Relaxed surfaces of BaLiAl3N4 (P-1)

Miller indices refer to the conventional cell with roughly a = 5.9 Å, b = 7.6 Å, c = 10.2 Å, alpha = 82.3°, beta = 76.3°, gamma = 79.1°. A slab's termination, or an adsorbate's site, needn't be the most stable one. Unless it was free, the lattice is the bulk crystal's, which may come from another functional.

A (100) slab (24 Al, 8 Ba, 8 Li and 32 N atoms), relaxed in r2SCAN:
72
Lattice="7.5905 0 0 1.2306 10.0175 0 0 0 27.1606" pbc="T T F"
Ba 8.064 8.577 7.857
Ba 3.21 3.507 8.146
N 4.065 1.025 8.835
N 8.08 6.13 8.839
N 2.9 8.702 8.995
N 5.969 3.507 9.11
Al 4.611 9.34 9.113
Al 5.702 1.696 9.27
Li 2.353 6.736 9.307
Al 7.558 4.463 9.375
N 5.817 8.124 9.817
N 7.022 0.693 9.973
N 3.639 5.49 10.076
N 1.287 3.405 10.196
Al 7.268 6.951 10.308
Al 5.116 4.382 10.527
Al 1.989 9.371 10.455
Li 3.168 1.616 10.634
Al 4.633 6.955 10.731
Li 6.828 9.522 10.934
Al 0.434 1.93 11.012
Al 2.551 4.422 11.148
N 6.221 5.696 11.257
N 8.519 7.995 11.35
N 1.723 0.557 11.576
N 4.104 3.19 11.582
Li 7.538 4.506 12.287
N 3.875 7.704 12.337
N 4.712 0.208 12.649
Al 5.241 2.044 12.573
N 7.079 2.513 12.593
Al 2.093 7.063 12.55
Al 4.162 9.566 12.62
N 1.886 5.185 12.729
Ba 6.511 7.464 13.395
Ba 8.719 9.979 13.547
Ba 2.269 2.527 13.614
Ba 4.477 5.042 13.765
N 1.512 7.321 14.432
N 5.046 2.28 14.512
Al 6.826 2.94 14.54
Al 4.517 0.444 14.588
Al 1.305 5.442 14.61
N 3.909 9.993 14.567
N 7.113 4.802 14.823
Li 3.45 8 14.873
N 0.444 1.932 15.585
N 6.884 9.316 15.578
N 2.469 4.511 15.81
N 4.767 6.81 15.904
Al 8.437 8.083 16.012
Al 1.733 0.558 16.149
Li 4.16 2.984 16.226
Al 6.355 5.551 16.429
Li 6.589 0.873 16.527
Al 5.872 8.124 16.633
Al 1.408 3.135 16.705
Al 3.72 5.555 16.853
N 2.111 9.101 16.965
N 7.349 7.016 17.085
N 2.736 1.795 17.188
N 5.171 4.382 17.343
Al 3.43 8.043 17.785
Al 4.055 0.792 17.891
Li 1.044 5.77 17.853
Al 6.377 3.166 18.048
N 5.019 8.999 18.051
N 0.498 3.804 18.166
N 5.693 1.464 18.326
N 2.908 6.376 18.322
Ba 7.778 8.998 19.015
Ba 2.924 3.929 19.304

A (01-1) slab (24 Al, 8 Ba, 8 Li and 32 N atoms), relaxed in r2SCAN:
72
Lattice="5.9084 0 0 2.1815 12.8169 0 0 0 27.1121" pbc="T T F"
Ba 2.365 11.393 7.775
Ba 3.676 7.26 7.943
N 1.915 5.763 8.848
N 7.32 8.874 8.79
N 6.196 12.336 8.803
Al 1.495 3.997 9.1
N 2.682 2.634 9.161
Li 5.784 10.344 9.262
Al 2.775 0.803 9.366
Al 6.82 7.196 9.361
N 1.092 0.112 9.871
N 5.795 3.647 9.876
N 5.18 6.81 10.098
N 4.114 9.809 10.169
Al 4.097 2.979 10.315
Al 7.278 12.64 10.303
Al 2.253 9.369 10.377
Li 2.86 5.928 10.648
Li 0.862 2.055 10.691
Al 5.451 5.123 10.928
Al 3.691 11.467 10.953
Al 4.525 8.24 11.084
N 4.164 1.22 11.171
N 7.706 11.008 11.238
N 2.561 7.813 11.447
N 3.725 4.399 11.592
Li 6.012 10.466 12.246
N 6.682 5.383 12.382
Al 2.854 0.892 12.479
Al 2.139 4.066 12.61
Al 7.055 7.233 12.585
N 4.533 11.894 12.578
N 1.586 2.255 12.71
N 5.543 8.414 12.66
Ba 5.749 0.007 13.508
Ba 3.065 9.694 13.491
Ba 5.124 3.171 13.604
Ba 4.081 6.301 13.621
N 3.379 0.923 14.402
N 2.614 4.101 14.534
N 1.604 7.581 14.452
Al 6 8.762 14.528
Al 5.008 11.929 14.502
Al 2.111 2.287 14.633
N 6.373 10.613 14.73
Li 1.134 5.529 14.866
N 3.422 11.596 15.52
N 4.586 8.182 15.665
N 0.802 1.958 15.941
N 5.349 4.987 15.874
Al 2.622 7.755 16.029
Al 3.456 4.528 16.16
Al 7.604 10.872 16.184
Li 4.103 1.124 16.421
Li 4.287 10.067 16.464
Al 4.893 6.626 16.735
Al 0.869 0.199 16.797
Al 5.777 3.355 16.809
N 3.033 6.186 16.944
N 1.966 9.185 17.014
N 3.873 3.066 17.241
N 7.26 12.348 17.236
Al 2.19 2.375 17.746
Al 6.235 8.799 17.751
Li 1.363 5.652 17.85
N 2.283 0.544 17.951
Al 5.652 11.998 18.012
N 0.951 3.659 18.309
N 5.735 7.121 18.322
N 5.231 10.232 18.265
Ba 3.471 8.735 19.169
Ba 4.782 4.602 19.337

A (2-11) slab (60 Al, 20 Ba, 20 Li and 80 N atoms), relaxed in r2SCAN:
180
Lattice="12.8282 0 0 -1.7329 13.2348 0 0 0 27.4726" pbc="T T F"
Li 1.597 3.617 8.002
Al 0.463 10.154 8.052
Al 1.88 0.122 8.231
Li 10.24 6.104 8.202
Al 0.995 7.03 8.19
Ba 7.121 2.579 8.343
N 1.485 8.725 8.321
Al 9.732 9.894 8.327
Ba 6.319 9.311 8.357
N -1.284 9.866 8.415
N 8.665 11.352 8.37
Al 9.395 13.027 8.426
N 0.077 0.125 8.514
Ba 7.005 5.985 8.455
Li 3.374 8.895 8.499
N 1.104 11.835 8.532
Al 10.603 3.069 8.596
N 9.341 4.37 8.587
N -0.737 6.599 8.574
Ba 6.041 12.619 8.574
N 5.22 0.685 8.736
N 10.071 1.288 8.7
N 4.68 7.211 8.655
N -0.433 3.365 8.815
N 4.729 3.92 8.761
N 1.847 5.503 8.822
N 9.377 8.132 8.793
N 4.249 10.79 8.811
N 2.25 1.805 8.894
Al 3.782 5.59 8.984
Al 4.129 2.132 9.147
Al 2.966 12.152 9.06
Al 11.348 8.153 9.243
Al 0.31 1.777 9.409
Al -0.123 5.081 9.43
Li -1.368 11.569 9.463
Al 9.041 4.53 10.431
Al 9.627 1.285 10.544
Al 4.953 7.42 10.549
Al 8.744 7.855 10.543
Li 8.386 11.191 10.49
Al 5.274 4.08 10.628
N 7.145 4.141 10.73
N 6.817 7.794 10.74
Al 4.422 10.609 10.703
Li 5.741 0.687 10.804
N 7.769 0.925 10.9
N 4.289 5.666 10.967
Ba 1.082 10.072 11.044
N 11.664 8.27 11.124
N 6.262 10.969 11.142
N 3.141 11.954 11.116
N 4.517 2.416 11.155
Ba 2.148 3.736 11.159
Ba 2.596 0.257 11.283
N 0.114 1.574 11.269
N -0.288 5.169 11.335
N 9.434 6.199 11.27
Ba 1.83 6.99 11.29
N 3.978 8.869 11.312
N 9.646 2.98 11.351
Li 11.688 3.247 11.397
N -1.431 11.509 11.417
N 8.564 13.031 11.46
N 8.916 9.452 11.578
Al 7.692 2.619 11.735
Al 11.276 6.523 11.717
Al 10.44 13.128 11.69
Li 7.146 5.963 11.845
Al 6.974 9.359 11.849
Al 10.759 9.765 11.821
Al 6.601 12.652 11.892
Al 4.312 2.192 13.027
Li 4.169 5.579 13
Al 2.933 12.083 12.985
Al 3.561 8.91 13.121
Al 0.524 1.786 13.194
Al 0.011 4.996 13.298
Al -0.844 11.647 13.277
N 2.361 2.12 13.403
N 1.019 11.729 13.381
N 1.624 8.544 13.489
N 12.741 0.025 13.581
N 7.331 2.636 13.585
Ba 9.497 4.505 13.64
Li -0.386 8.285 13.577
N 1.833 5.327 13.722
N 11.587 6.359 13.692
N 6.723 9.148 13.724
N 11.233 9.977 13.748
Ba 8.775 11.304 13.701
N 5.028 0.563 13.751
Ba 10.192 1.385 13.832
Ba 9.181 7.821 13.771
N 6.369 12.765 13.781
N 12.358 3.253 13.887
N 6.948 5.865 13.892
Li 5.514 10.84 13.896
N 3.504 10.58 13.984
N 4.5 3.769 14.07
N 4.108 7.395 14.092
Al 6.85 0.893 14.174
Al 5.972 7.478 14.196
Al 6.337 4.103 14.279
Al 2.549 3.698 14.445
Al 1.567 10.215 14.352
Li 2.692 0.311 14.473
Al 2.194 7.042 14.488
Al 11.355 6.472 15.581
Al 10.982 9.765 15.623
Li 10.81 13.161 15.627
Al 11.997 3.271 15.738
Al 7.197 9.359 15.652
Al 7.516 5.996 15.783
Al 6.68 12.602 15.755
N 9.04 9.672 15.894
N 9.392 6.093 16.012
N 7.149 0.72 16.138
Li 8.001 2.642 16.075
N 10.043 2.91 16.122
N 6.558 7.615 16.056
N 6.747 4.316 16.204
Ba 4.264 5.633 16.189
N 1.149 10.256 16.16
Ba 3.298 12.134 16.183
N 8.522 12.926 16.203
Ba 4.713 2.154 16.314
N 2.344 3.474 16.318
N 11.694 8.156 16.33
N 6.292 10.855 16.349
N 1.986 7.171 16.357
Ba 4.046 9.052 16.429
N 2.572 0.224 16.506
N 11.92 4.965 16.573
N 12.544 1.749 16.742
Li 1.12 5.203 16.669
N 11.139 11.33 16.732
Al 1.587 1.81 16.844
Al 0.706 8.516 16.77
Al 10.061 4.605 16.929
Al 9.212 11.269 16.93
Al 0.174 11.704 16.923
Al 10.648 1.36 17.042
Li 9.569 7.934 16.983
Al 6.983 0.808 18.043
Li 6.496 7.556 18.01
Al 6.55 4.112 18.064
Al 6.608 10.971 18.23
Al 2.732 3.758 18.325
Al 2.162 6.972 18.412
Al 3.078 0.3 18.488
N 4.611 4.085 18.579
N 5.014 0.386 18.65
N 2.131 1.97 18.711
N 7.294 2.525 18.657
N 1.641 5.205 18.736
N 0.879 8.335 18.661
N 8.579 10.992 18.679
N 9.618 4.601 18.773
N 0.448 11.913 18.818
N 10.347 1.52 18.886
Al 9.086 2.821 18.876
Ba 11.915 6.505 18.898
N 4.024 7.29 18.941
N 5.865 12.525 18.898
N 6.784 5.764 18.958
Al 8.561 6.098 19.047
Li 1.753 10.229 18.974
Ba 10.951 13.139 19.017
Ba -0.26 3.311 19.13
N 9.291 7.772 19.103
Al 8.224 9.23 19.146
N 6.412 9.259 19.058
Ba -1.192 9.814 19.116
Al 4.98 5.768 19.242
N 3.642 10.399 19.152
Al 4.133 12.095 19.283
Li 7.716 13.02 19.271
Al 4.664 8.971 19.42
Li 5.263 2.273 19.471

A (12-2) slab (60 Al, 20 Ba, 20 Li and 80 N atoms), relaxed in r2SCAN:
180
Lattice="12.8201 0 0 1.7875 13.2275 0 0 0 27.4904" pbc="T T F"
Li 7.772 4.042 7.98
Al 8.261 10.604 8.13
Ba 14.069 11.679 8.075
Al 7.132 0.715 8.215
Al 8.025 7.477 8.223
Al 4.445 7.756 8.346
Li 3.45 1.269 8.358
Ba 0.243 1.717 8.442
N 3.31 6.339 8.399
N 6.23 7.493 8.419
Ba 1.229 8.193 8.39
N 9.044 8.973 8.388
Al 3.906 4.596 8.471
N 3.84 12.758 8.545
N 5.71 4.299 8.643
Ba 13.383 4.942 8.599
N 12.075 10.075 8.62
N 6.539 10.981 8.594
Li 11.137 11.959 8.641
N 9.086 12.169 8.61
N 10.687 0.411 8.738
N 2.727 3.219 8.67
N 3.812 9.458 8.689
Al 4.691 11.134 8.744
N 5.403 1.033 8.761
N 7.972 2.194 8.845
N 10.839 3.677 8.774
N 11.453 6.861 8.785
N 8.405 5.835 8.937
Al 10.891 8.66 8.893
Al 9.904 2.097 9.109
Al 10.286 5.405 9.15
Al 6.391 5.857 9.34
Al 5.97 2.666 9.429
Al 7.162 12.539 9.402
Li 6.326 9.191 9.482
Al 3.629 12.955 10.382
Al 2.509 3.043 10.497
Li 3.102 6.357 10.498
Al 3.311 9.66 10.527
Al 12.423 10.134 10.5
Al 10.994 0.182 10.613
Al 11.863 6.919 10.707
Li 11.462 3.563 10.817
N 1.435 9.728 10.754
N 0.038 0.131 10.887
N 11.243 8.683 10.921
N 13.708 6.599 11.02
N 4.291 11.229 10.96
N 10.175 1.838 11.128
N 0.658 3.364 11.05
Ba 9.307 10.484 11.113
Ba 7.793 0.603 11.214
Ba 8.354 4.011 11.168
N 10.704 5.524 11.194
N 5.997 6.011 11.197
Li 4.55 1.098 11.317
N 2.54 1.286 11.272
N 5.838 2.773 11.31
N 11.937 11.811 11.285
N 7.158 12.387 11.256
Ba 8.649 7.313 11.405
N 6.599 9.151 11.442
N 3.179 4.538 11.507
N 3.582 8.12 11.599
Al 6.031 10.921 11.602
Al 0.677 1.633 11.829
Al 5.058 4.453 11.764
Al 5.441 7.713 11.833
Al 1.584 8.174 11.824
Al 1.244 4.949 11.898
Li 14.326 11.525 11.857
Al 9.982 1.995 12.982
Li 11.325 8.654 12.986
Al 10.546 5.348 13.066
Al 11.433 11.989 13.09
Al 6.212 2.511 13.221
Al 7.591 12.448 13.17
N 9.451 12.057 13.344
N 8.078 2.408 13.432
Al 7.038 9.214 13.369
Ba 4.402 12.841 13.527
Li 6.687 5.852 13.559
N 6.427 10.993 13.556
N 0.528 1.486 13.715
Ba 2.978 2.9 13.689
N 5.422 4.176 13.71
N 8.682 5.657 13.662
N 13.921 8.324 13.651
N 8.863 8.921 13.663
N 10.379 0.335 13.827
N 5.321 0.932 13.839
N 10.56 3.599 13.829
N 1 5.08 13.78
Ba 3.444 6.356 13.801
N 5.895 7.77 13.775
Li 12.556 3.404 13.932
N 1.783 11.49 13.935
Ba 3.808 9.642 13.964
Al 12.205 0.042 14.122
N 11.164 6.848 14.058
N 11.579 10.427 14.146
Al 13.03 6.745 14.269
Al 13.439 10.035 14.321
Al 8.696 3.908 14.424
Al 9.597 10.494 14.401
Li 7.917 0.602 14.505
Al 9.26 7.261 14.509
Al 5.179 4.307 15.592
Li 6.704 10.959 15.633
Al 4.838 1.082 15.667
Al 0.981 1.543 15.657
Al 1.365 4.803 15.727
Al 5.746 7.623 15.662
N 2.84 1.136 15.892
Al 2.179 11.562 15.888
N 12.643 0.104 16.048
N 3.244 4.718 15.983
Ba 10.593 1.943 16.086
N 13.404 6.483 16.181
N 3.882 7.969 16.218
Li 1.872 8.158 16.174
N 13.872 10.096 16.235
N 9.093 10.673 16.206
N 13.245 3.245 16.294
N 8.538 3.731 16.297
Ba 10.889 5.245 16.322
Ba 11.45 8.653 16.277
N 5.765 5.892 16.44
N 9.068 7.418 16.363
Ba 11.722 11.999 16.377
N 5.534 2.657 16.47
N 3.919 11.254 16.531
N 8 0.573 16.569
N 6.385 9.125 16.604
Li 7.781 5.693 16.674
N 6.775 12.755 16.737
Al 7.379 2.337 16.783
Al 8.248 9.074 16.878
Li 3.32 2.898 16.992
Al 3.913 6.213 16.993
Al 8.607 12.349 16.991
Al 4.899 12.824 16.964
Al 4.581 9.528 17.109
Li 0.096 0.065 18.009
Al 13.273 6.59 18.062
Al 13.868 9.945 18.088
Al 12.852 3.399 18.15
Al 8.957 3.851 18.341
Al 9.338 7.159 18.381
Al 8.352 0.596 18.597
N 10.837 3.421 18.553
N 11.27 7.062 18.646
N 7.789 2.395 18.706
N 8.404 5.578 18.716
N 13.839 8.223 18.729
Al 3.519 11.35 18.746
N 0.713 4.956 18.847
N 3.695 6.036 18.82
N 8.555 8.845 18.752
Li 9.893 10.524 18.849
N 4.398 13.026 18.801
Ba 5.859 4.314 18.891
N 4.369 9.725 18.945
N 11.944 10.315 18.88
N 1.671 11.503 18.897
N 8.955 12.408 18.871
Al 2.517 4.66 19.02
Ba 6.179 7.539 19.049
N 10.198 0.283 19.103
Ba 5.193 1.063 19.1
Al 1.977 1.5 19.145
N 13.012 1.763 19.071
N 3.113 2.917 19.091
Li 2.972 7.987 19.132
Al 11.217 1.779 19.267
Al 12.11 8.541 19.275
Ba 6.961 10.804 19.415
Al 12.769 11.879 19.36
Li 11.47 5.214 19.51

A (001) slab (24 Al, 8 Ba, 8 Li and 32 N atoms), relaxed in r2SCAN:
72
Lattice="5.9084 0 0 1.3919 7.4618 0 0 0 34.824" pbc="T T F"
Ba 0.358 1.043 7.922
N 3.253 6.69 7.996
N 1.697 3.684 8.556
Al 5.943 4.303 8.836
Li 3.259 2.634 8.903
Al 2.238 5.48 8.919
N 6.226 6.087 9.12
Al 4.529 6.83 9.273
N 4.885 3.263 9.891
N 3.084 0.876 10.391
N 3.168 5.711 10.666
Li 6.553 6.525 11.097
Al 4.519 1.796 11.154
Ba 1.556 3.107 11.235
Al 4.436 4.496 11.291
Al 3.225 7.418 11.5
N 6.035 0.816 11.654
N 3.985 3.04 12.512
N 5.702 5.239 12.465
N 2.178 0.003 13.366
Al 0.422 0.945 13.521
Al 5.212 3.775 13.727
Ba 2.169 5.09 13.752
Al 5.144 6.467 13.786
Li 3.108 1.809 13.909
N 0.739 2.672 14.21
N 5.115 0.013 14.646
N 4.657 4.993 15.056
N 3.296 2.256 15.962
Al 1.387 2.856 15.975
Ba 3.232 7.164 16.146
Al 4.753 1.071 16.195
Al 3.773 4.036 16.416
Li 6.134 5.704 16.352
N 1.884 4.576 16.607
N 0.339 1.796 17.141
N 5.723 7.298 17.683
N 4.178 4.518 18.216
Al 2.289 5.059 18.408
Li 5.837 3.39 18.472
Al 5.825 0.561 18.629
Ba 2.83 1.93 18.678
Al 4.675 6.239 18.849
N 2.766 6.838 18.862
N 1.405 4.101 19.768
N 5.464 1.62 20.178
N 5.323 6.422 20.614
Li 2.954 7.286 20.915
Al 0.918 2.627 21.038
Ba 3.893 4.004 21.072
Al 6.758 5.32 21.097
Al 4.248 0.687 21.303
N 2.492 1.629 21.458
N 2.077 6.054 22.312
N 6.269 3.856 22.359
N 4.543 0.817 23.17
Al 2.837 1.676 23.324
Al 1.626 4.599 23.533
Ba 4.506 5.988 23.589
Li 5.417 2.57 23.727
Al 1.543 7.298 23.67
N 2.894 3.384 24.158
N 1.586 0.757 24.433
N 1.177 5.832 24.933
Al 1.533 2.264 25.551
N 5.744 3.007 25.704
Al 3.824 3.614 25.905
Li 2.803 6.461 25.921
Al 6.028 4.792 25.988
N 4.365 5.411 26.268
N 2.809 2.405 26.828
Ba 4.312 0.59 26.902

A (01-1) slab (36 Al, 12 Ba, 12 Li and 48 N atoms), relaxed in r2SCAN with the first 50 atoms held:
108
Lattice="5.9084 0 0 2.1815 12.8169 0 0 0 32.8087" pbc="T T F"
Al 2.15 4.078 12.615
Al 7.06 7.231 12.576
N 5.567 8.421 12.632
N 4.505 11.904 12.562
N 1.617 2.272 12.694
Ba 5.74 0.011 13.487
Ba 3.078 9.675 13.515
Ba 5.133 3.167 13.625
Ba 4.068 6.32 13.597
N 3.348 0.906 14.418
N 2.641 4.091 14.55
N 1.579 7.574 14.48
Al 5.995 8.764 14.536
Al 4.997 11.918 14.497
Al 2.097 2.287 14.624
N 6.37 10.626 14.723
Li 1.165 5.533 14.848
N 3.43 11.598 15.535
N 4.536 8.17 15.587
N 0.645 1.929 15.76
N 5.416 4.992 15.864
Al 2.627 7.779 16.041
Li 4.215 1.17 16.239
Al 3.531 4.502 16.153
Al 7.584 10.889 16.167
Al 0.954 0.286 16.642
Li 4.324 10.006 16.57
Al 5.007 6.674 16.656
Al 5.912 3.397 16.767
N 3.123 6.184 16.945
N 1.985 9.246 17.049
N 4.003 3.006 17.222
N 7.29 12.395 17.273
Li 1.465 5.643 17.961
N 2.168 0.55 18.086
Al 6.441 8.889 18.185
Al 2.544 2.412 18.273
N 1.051 3.602 18.329
N 5.897 7.084 18.259
Al 5.723 12.075 18.312
N 5.191 10.27 18.39
Ba 4.47 4.856 19.212
Ba 3.405 8.009 19.184
Ba 5.46 1.501 19.293
Ba 2.798 11.165 19.322
N 6.921 8.903 20.115
N 2.971 2.754 20.176
Al 1.478 3.945 20.233
Al 6.389 7.098 20.193
N 6.215 12.089 20.247
Ba 2.358 11.374 7.778
Ba 3.663 7.267 7.933
N 1.913 5.756 8.837
N 7.316 8.858 8.791
N 6.186 12.336 8.798
Al 1.498 3.989 9.104
N 2.689 2.628 9.162
Al 2.759 0.799 9.343
Al 6.801 7.179 9.334
Li 5.78 10.341 9.266
N 1.082 0.107 9.854
N 5.8 3.641 9.881
N 5.171 6.8 10.089
N 4.106 9.804 10.149
Al 4.1 2.973 10.323
Al 7.271 12.64 10.294
Al 2.247 9.354 10.381
Li 2.883 5.936 10.626
Li 0.861 2.057 10.704
Al 5.452 5.117 10.933
Al 3.675 11.46 10.938
Al 4.533 8.244 11.072
N 4.185 1.219 11.191
N 7.695 11.001 11.221
N 2.584 7.814 11.467
N 3.725 4.404 11.585
Li 6.01 10.466 12.232
N 6.686 5.384 12.39
Al 2.853 0.893 12.475
Al 5.686 10.283 20.334
N 1.852 5.792 20.418
Li 2.529 0.71 20.577
N 4.813 6.771 21.224
N 5.954 3.362 21.341
N 0.843 0.175 21.588
N 4.353 9.957 21.618
Al 4.006 2.932 21.737
Al 3.086 6.059 21.876
Al 7.045 12.533 21.871
Li 1.769 9.119 22.105
Li 5.655 5.24 22.182
Al 0.383 1.821 22.428
Al 4.439 8.203 22.486
Al 3.449 11.352 22.515
N 4.433 1.372 22.66
N 3.367 4.376 22.72
N 2.739 7.535 22.927
N 7.456 11.068 22.954
Li 2.758 0.835 23.543
Al 1.738 3.997 23.474
Al 5.78 10.377 23.466
N 5.85 8.547 23.647
Al 7.041 7.186 23.705
N 1.223 2.318 24.018
N 6.626 5.42 23.972
N 4.534 11.657 24.011
Ba 4.876 3.909 24.876
Ba 2.453 12.619 25.031

A (100) slab (36 Al, 12 Ba, 12 Li and 48 N atoms), relaxed in r2SCAN with the first 48 atoms held:
108
Lattice="7.5905 0 0 1.2306 10.0175 0 0 0 32.834" pbc="T T F"
N 4.696 0.216 12.647
N 7.083 2.507 12.605
Al 4.145 9.577 12.614
N 1.91 5.176 12.709
Ba 6.5 7.499 13.431
Ba 2.27 2.53 13.587
Ba 8.718 9.976 13.573
Ba 4.488 5.006 13.729
N 5.062 2.272 14.514
Al 6.843 2.928 14.546
N 1.487 7.33 14.451
Al 4.513 0.451 14.593
Al 1.308 5.452 14.59
N 3.905 9.998 14.556
N 7.137 4.787 14.751
Li 3.439 7.981 14.866
N 0.487 1.969 15.612
N 6.849 9.301 15.564
N 2.447 4.564 15.832
N 4.796 6.77 15.776
Al 8.382 8.116 16.043
Al 1.776 0.554 16.121
Al 6.323 5.585 16.243
Li 4.26 2.903 16.255
Li 6.581 0.829 16.579
Al 5.748 8.165 16.591
Al 1.474 3.178 16.713
Al 3.689 5.634 16.791
N 2.034 9.186 17.002
N 7.275 6.979 17.058
N 2.763 1.763 17.222
N 5.222 4.449 17.27
Li 1.042 5.769 17.968
N 4.935 8.963 18.083
Al 6.328 3.281 18.241
Al 3.173 8.298 18.244
Al 3.997 0.804 18.288
N 5.779 1.46 18.32
N 0.576 3.752 18.278
N 2.994 6.42 18.383
Ba 7.583 8.743 19.105
Ba 0.981 1.203 19.247
Ba 3.353 3.774 19.261
Ba 5.572 6.251 19.403
N 2.571 8.574 20.125
N 3.758 1.225 20.229
N 6.145 3.516 20.187
Al 7.927 4.173 20.22
Ba 8.043 8.577 7.871
Ba 3.221 3.501 8.131
N 4.062 1.022 8.828
N 8.079 6.129 8.852
N 2.891 8.708 8.999
N 5.978 3.505 9.104
Al 4.605 9.338 9.114
Al 5.696 1.696 9.274
Li 2.359 6.738 9.297
Al 7.57 4.454 9.367
N 5.813 8.124 9.818
N 7.01 0.692 9.981
N 3.646 5.489 10.062
N 1.295 3.392 10.184
Al 7.264 6.947 10.324
Al 5.122 4.385 10.516
Al 1.98 9.371 10.462
Li 3.158 1.619 10.619
Al 4.633 6.955 10.739
Li 6.822 9.52 10.943
Al 0.426 1.93 11.014
Al 2.557 4.419 11.125
N 6.208 5.701 11.274
N 8.51 8 11.36
N 1.71 0.565 11.58
N 4.115 3.18 11.565
Li 7.525 4.52 12.328
N 3.861 7.715 12.333
Al 2.088 7.066 12.548
Al 5.247 2.036 12.566
Al 5.594 1.696 20.268
Al 2.393 6.684 20.286
N 8.21 6.035 20.501
Li 4.547 9.23 20.506
N 6.726 0.552 21.269
N 1.54 3.168 21.254
N 3.561 5.75 21.474
N 5.863 8.049 21.56
Al 1.924 9.33 21.709
Al 2.824 1.803 21.82
Li 5.249 4.23 21.891
Al 7.439 6.795 22.095
Li 7.683 2.113 22.215
Al 6.949 9.365 22.318
Al 2.501 4.379 22.372
Al 4.808 6.803 22.51
N 1.955 0.34 22.65
N 8.426 8.261 22.772
N 3.831 3.04 22.853
N 6.258 5.626 23.016
Li 2.122 7.012 23.537
Al 4.501 9.296 23.467
Al 5.145 2.036 23.56
N 4.863 0.227 23.73
Al 7.466 4.412 23.72
N 1.59 5.042 23.835
N 6.779 2.71 24.006
N 3.992 7.621 23.982
Ba 0.03 0.231 24.703
Ba 4.029 5.173 24.963
